Relaxed crystal structures

CsRbMnF6 (F-43m), relaxed in r2SCAN+U:
{"group": "F-43m", "cell": {"a": 8.744}, "sites": [["Cs", "4a", 0, 0, 0], ["Rb", "4b", 0.5, 0.5, 0.5], ["Mn", "4c", 0.25, 0.25, 0.25], ["F", "24g", 0.0425, 0.25, 0.25]]}

Mn3F8 (C2/m), relaxed in r2SCAN+U:
{"group": "C2/m", "cell": {"a": 9.086, "b": 6.59, "c": 6.902, "beta": 135.96}, "sites": [["Mn", "2a", 0, 0, 0], ["Mn", "4i", 0.258, 0, 0.7597], ["F", "4i", -0.0191, 0, 0.2941], ["F", "4i", 0.52, 0, 0.2049], ["F", "8j", 0.2342, 0.2202, 0.2292]]}

MnF3 (P312), relaxed in r2SCAN+U:
{"group": "P312", "cell": {"a": 5.36, "c": 4.788}, "sites": [["Mn", "1a", 0, 0, 0], ["Mn", "1c", "1/3", "2/3", 0], ["F", "6l", 0.2726, 0.2913, 0.2112]]}

Mn3F8 (P-1), relaxed in r2SCAN+U:
{"group": "P-1", "cell": {"a": 5.669, "b": 4.859, "c": 6.482, "alpha": 90.26, "beta": 56.01, "gamma": 88.82}, "sites": [["Mn", "1a", 0, 0, 0], ["Mn", "1b", 0, 0, 0.5], ["Mn", "1e", 0.5, 0.5, 0], ["F", "2i", 0.2042, 0.2323, 0.1441], ["F", "2i", 0.8183, 0.8602, 0.3595], ["F", "2i", 0.6917, 0.303, 0.1078], ["F", "2i", 0.7149, 0.2672, 0.6696]]}
